Relaxed structures: Fm-3m NaBr(100) on F-43m GaAs(100)

2 cells of NaBr(100) on 2 of GaAs(100), with [010] along [001]; the film is strained by −4.1% and −4.1% in the plane and +1.6% along its normal. The learned potential PET-MAD placed the film on the substrate, for up to three pairs of terminations. DFT then relaxed up to 6 Å on each side of the interface, with the rest of the substrate held and the rest of the film rigid, and the same atoms of each slab alone.

The interface (16 As, 14 Br, 16 Ga and 14 Na atoms), relaxed in r2SCAN+rVV10:
60
Lattice="3.9949 3.9949 0 -3.9949 3.9949 0 0 0 56" pbc="T T F"
Ga -3.994 3.994 7.487
As -0.006 2.286 7.582
As -0.003 5.702 7.581
Ga 1.994 1.995 9.089
Ga 1.993 5.991 9.088
As -2 3.992 10.537
As 1.999 3.991 10.535
Ga 0 0 11.944
Ga 0 3.995 11.944
As 0 1.998 13.357
As 0 5.992 13.357
Ga -1.998 1.998 14.769
Ga 1.998 1.998 14.769
As -1.998 3.995 16.181
As 1.997 3.995 16.181
Ga 0 0 17.594
Ga 0 3.995 17.594
As 0 1.998 19.006
As 0 5.992 19.006
Ga -1.998 1.998 20.419
Ga 1.998 1.998 20.419
As -1.998 3.995 21.831
As 1.997 3.995 21.831
Ga 0 0.001 23.242
Ga 0 3.996 23.233
As 0 2.005 24.647
As 0 5.988 24.646
Ga -1.998 1.999 26.07
Ga 1.998 1.999 26.07
As -2.282 3.997 27.549
As 2.283 3.997 27.549
Ga 0 3.992 27.908
Br 0.001 2.134 30.522
Br 0 5.894 30.53
Na -2.135 4.014 30.592
Na 2.137 4.014 30.592
Na 0.001 2.062 33.522
Na 0.001 5.979 33.523
Br -2.03 4.02 33.559
Br 2.032 4.02 33.559
Br 0.001 2.025 36.538
Na -1.997 4.022 36.538
Na 1.998 4.022 36.538
Br 0.001 6.02 36.538
Na 0.001 2.025 39.531
Br -1.997 4.022 39.531
Br 1.998 4.022 39.531
Na 0.001 6.02 39.531
Br 0.001 2.025 42.524
Na -1.997 4.022 42.524
Na 1.998 4.022 42.524
Br 0.001 6.02 42.524
Na 0.007 2.026 45.54
Br -1.992 4.021 45.496
Br 2.003 4.021 45.496
Na 0.007 6.02 45.54
Na -1.992 4.02 48.432
Na 2.003 4.02 48.432
Br 0.005 2.021 48.592
Br 0.005 6.016 48.592

The strained slab of Fm-3m NaBr(100) alone (14 Br and 14 Na atoms), relaxed in r2SCAN+rVV10:
28
Lattice="3.9949 3.9949 0 -3.9949 3.9949 0 0 0 32" pbc="T T F"
Br 0.009 2.035 6.944
Br 0.008 6.036 6.944
Na -1.987 4.037 7.104
Na 2.006 4.037 7.106
Na 0.005 2.042 9.977
Br -1.992 4.035 10.034
Br 2.002 4.036 10.036
Na 0.004 6.032 9.976
Br 0.004 2.041 13.003
Na -1.994 4.038 13.003
Na 2.001 4.038 13.003
Br 0.004 6.036 13.003
Na 0.004 2.041 15.996
Br -1.994 4.038 15.996
Br 2.001 4.038 15.996
Na 0.004 6.036 15.996
Br 0.004 2.041 18.988
Na -1.994 4.038 18.988
Na 2.001 4.038 18.988
Br 0.004 6.036 18.988
Na 0.01 2.042 22.004
Br -1.989 4.037 21.961
Br 2.006 4.037 21.961
Na 0.01 6.037 22.004
Na -1.99 4.036 24.897
Na 2.006 4.036 24.897
Br 0.008 2.038 25.056
Br 0.008 6.032 25.056

The interface (16 As, 14 Br, 16 Ga and 14 Na atoms), relaxed in r2SCAN+rVV10:
60
Lattice="3.9949 3.9949 0 -3.9949 3.9949 0 0 0 57.6" pbc="T T F"
As 0.002 5.972 6.708
Ga -1.498 5.989 8.493
Ga 1.494 5.989 8.5
As -1.999 3.994 9.82
As 1.998 3.991 9.821
Ga 0 0.022 11.253
Ga -0.001 3.974 11.252
As 0 1.998 12.668
As 0 5.992 12.668
Ga -1.998 1.998 14.08
Ga 1.998 1.998 14.08
As -1.998 3.995 15.492
As 1.997 3.995 15.492
Ga 0 0 16.905
Ga 0 3.995 16.905
As 0 1.998 18.317
As 0 5.992 18.317
Ga -1.998 1.998 19.73
Ga 1.998 1.998 19.73
As -1.998 3.995 21.142
As 1.997 3.995 21.142
Ga 0 0 22.555
Ga 0 3.995 22.555
As -0.031 1.998 23.977
As 0.017 5.993 23.957
Ga -1.989 5.995 25.328
Ga 1.967 5.994 25.436
As 2.039 3.939 26.814
As -1.956 4.055 26.814
Ga 0.044 0.502 28.152
Ga 0.044 3.498 28.152
As -0.549 2 29.843
Na 0.875 2.019 32.845
Br -1.113 4.039 32.791
Br 2.88 3.996 32.802
Na 0.905 6.016 32.918
Br 0.876 2.023 35.833
Na -1.116 4.026 35.809
Na 2.878 4.015 35.816
Br 0.885 6.018 35.854
Na 0.879 2.024 38.831
Br -1.118 4.021 38.831
Br 2.877 4.021 38.831
Na 0.879 6.019 38.831
Br 0.879 2.024 41.824
Na -1.118 4.021 41.824
Na 2.877 4.021 41.824
Br 0.879 6.019 41.824
Na 0.879 2.024 44.817
Br -1.118 4.021 44.817
Br 2.877 4.021 44.817
Na 0.879 6.019 44.817
Br 0.884 2.023 47.789
Na -1.112 4.022 47.833
Na 2.883 4.022 47.833
Br 0.884 6.018 47.789
Na 0.884 2.022 50.725
Na 0.884 6.017 50.725
Br -1.114 4.018 50.885
Br 2.881 4.018 50.885
